Relaxed structures: HgAl2Po4

Biaxial strain was applied to HgAl2Po4 in the (001) plane. Positive strain is tensile. The atoms and the rest of the lattice relaxed, so that the only stress is the imposed one.

HgAl2Po4 (I-4), relaxed in PBEsol (VASP):
{"group": "I-4", "cell": {"a": 6.298, "c": 12.141}, "sites": [["Al", "2b", 0, 0, 0.5], ["Al", "2d", 0, 0.5, 0.75], ["Hg", "2a", 0, 0, 0], ["Po", "8g", 0.2167, 0.2582, 0.3578]]}

HgAl2Po4 (I-4), relaxed in GAM (VASP):
{"group": "I-4", "cell": {"a": 6.659, "c": 12.569}, "sites": [["Al", "2b", 0, 0, 0.5], ["Al", "2d", 0, 0.5, 0.75], ["Hg", "2a", 0, 0, 0], ["Po", "8g", 0.2236, 0.2407, 0.3603]]}

HgAl2Po4 (I-4), +1% biaxial strain in the (001) plane, relaxed in HSE06 (VASP):
{"group": "I-4", "cell": {"a": 6.448, "c": 12.09}, "sites": [["Al", "2b", 0, 0, 0.5], ["Al", "2d", 0, 0.5, 0.75], ["Hg", "2a", 0, 0, 0], ["Po", "8g", 0.2238, 0.2479, 0.3602]]}

HgAl2Po4 (I-4), +1% biaxial strain in the (001) plane, relaxed in PBEsol (VASP):
{"group": "I-4", "cell": {"a": 6.36, "c": 11.988}, "sites": [["Al", "2b", 0, 0, 0.5], ["Al", "2d", 0, 0.5, 0.75], ["Hg", "2a", 0, 0, 0], ["Po", "8g", 0.2182, 0.2566, 0.3575]]}

HgAl2Po4 (I-4), +1% biaxial strain in the (001) plane, relaxed in r2SCAN (VASP):
{"group": "I-4", "cell": {"a": 6.465, "c": 12.093}, "sites": [["Al", "2b", 0, 0, 0.5], ["Al", "2d", 0, 0.5, 0.75], ["Hg", "2a", 0, 0, 0], ["Po", "8g", 0.2233, 0.2479, 0.36]]}

HgAl2Po4 (I-4), +1% biaxial strain in the (001) plane, relaxed in GAM (VASP):
{"group": "I-4", "cell": {"a": 6.726, "c": 12.435}, "sites": [["Al", "2b", 0, 0, 0.5], ["Al", "2d", 0, 0.5, 0.75], ["Hg", "2a", 0, 0, 0], ["Po", "8g", 0.225, 0.2388, 0.3602]]}

HgAl2Po4 (I-4), +2% biaxial strain in the (001) plane, relaxed in HSE06 (VASP):
{"group": "I-4", "cell": {"a": 6.512, "c": 11.953}, "sites": [["Al", "2b", 0, 0, 0.5], ["Al", "2d", 0, 0.5, 0.75], ["Hg", "2a", 0, 0, 0], ["Po", "8g", 0.2253, 0.2461, 0.36]]}

HgAl2Po4 (I-4), +2% biaxial strain in the (001) plane, relaxed in PBEsol (VASP):
{"group": "I-4", "cell": {"a": 6.423, "c": 11.843}, "sites": [["Al", "2b", 0, 0, 0.5], ["Al", "2d", 0, 0.5, 0.75], ["Hg", "2a", 0, 0, 0], ["Po", "8g", 0.2198, 0.2548, 0.3574]]}

HgAl2Po4 (I-4), +2% biaxial strain in the (001) plane, relaxed in r2SCAN (VASP):
{"group": "I-4", "cell": {"a": 6.529, "c": 11.946}, "sites": [["Al", "2b", 0, 0, 0.5], ["Al", "2d", 0, 0.5, 0.75], ["Hg", "2a", 0, 0, 0], ["Po", "8g", 0.2248, 0.246, 0.3598]]}

HgAl2Po4 (I-4), +2% biaxial strain in the (001) plane, relaxed in GAM (VASP):
{"group": "I-4", "cell": {"a": 6.793, "c": 12.302}, "sites": [["Al", "2b", 0, 0, 0.5], ["Al", "2d", 0, 0.5, 0.75], ["Hg", "2a", 0, 0, 0], ["Po", "8g", 0.2264, 0.2367, 0.3601]]}

HgAl2Po4 (I-4), +3% biaxial strain in the (001) plane, relaxed in HSE06 (VASP):
{"group": "I-4", "cell": {"a": 6.575, "c": 11.809}, "sites": [["Al", "2b", 0, 0, 0.5], ["Al", "2d", 0, 0.5, 0.75], ["Hg", "2a", 0, 0, 0], ["Po", "8g", 0.2267, 0.2444, 0.3598]]}

HgAl2Po4 (I-4), +3% biaxial strain in the (001) plane, relaxed in PBEsol (VASP):
{"group": "I-4", "cell": {"a": 6.486, "c": 11.674}, "sites": [["Al", "2b", 0, 0, 0.5], ["Al", "2d", 0, 0.5, 0.75], ["Hg", "2a", 0, 0, 0], ["Po", "8g", 0.2211, 0.2534, 0.3569]]}

HgAl2Po4 (I-4), +3% biaxial strain in the (001) plane, relaxed in r2SCAN (VASP):
{"group": "I-4", "cell": {"a": 6.593, "c": 11.796}, "sites": [["Al", "2b", 0, 0, 0.5], ["Al", "2d", 0, 0.5, 0.75], ["Hg", "2a", 0, 0, 0], ["Po", "8g", 0.2261, 0.2445, 0.3596]]}

HgAl2Po4 (I-4), +3% biaxial strain in the (001) plane, relaxed in GAM (VASP):
{"group": "I-4", "cell": {"a": 6.86, "c": 12.168}, "sites": [["Al", "2b", 0, 0, 0.5], ["Al", "2d", 0, 0.5, 0.75], ["Hg", "2a", 0, 0, 0], ["Po", "8g", 0.2277, 0.2347, 0.36]]}

HgAl2Po4 (I-4), +3% biaxial strain in the (001) plane, other dimensions held, relaxed in HSE06 (VASP):
{"group": "I-4", "cell": {"a": 6.575, "c": 12.23}, "sites": [["Al", "2b", 0, 0, 0.5], ["Al", "2d", 0, 0.5, 0.75], ["Hg", "2a", 0, 0, 0], ["Po", "8g", 0.2289, 0.2417, 0.3623]]}

HgAl2Po4 (I-4), +3% biaxial strain in the (001) plane, other dimensions held, relaxed in PBEsol (VASP):
{"group": "I-4", "cell": {"a": 6.486, "c": 12.139}, "sites": [["Al", "2b", 0, 0, 0.5], ["Al", "2d", 0, 0.5, 0.75], ["Hg", "2a", 0, 0, 0], ["Po", "8g", 0.2235, 0.2502, 0.3597]]}

HgAl2Po4 (I-4), +3% biaxial strain in the (001) plane, other dimensions held, relaxed in r2SCAN (VASP):
{"group": "I-4", "cell": {"a": 6.593, "c": 12.235}, "sites": [["Al", "2b", 0, 0, 0.5], ["Al", "2d", 0, 0.5, 0.75], ["Hg", "2a", 0, 0, 0], ["Po", "8g", 0.2283, 0.2418, 0.362]]}

HgAl2Po4 (I-4), +3% biaxial strain in the (001) plane, other dimensions held, relaxed in GAM (VASP):
{"group": "I-4", "cell": {"a": 6.86, "c": 12.569}, "sites": [["Al", "2b", 0, 0, 0.5], ["Al", "2d", 0, 0.5, 0.75], ["Hg", "2a", 0, 0, 0], ["Po", "8g", 0.229, 0.2325, 0.3618]]}
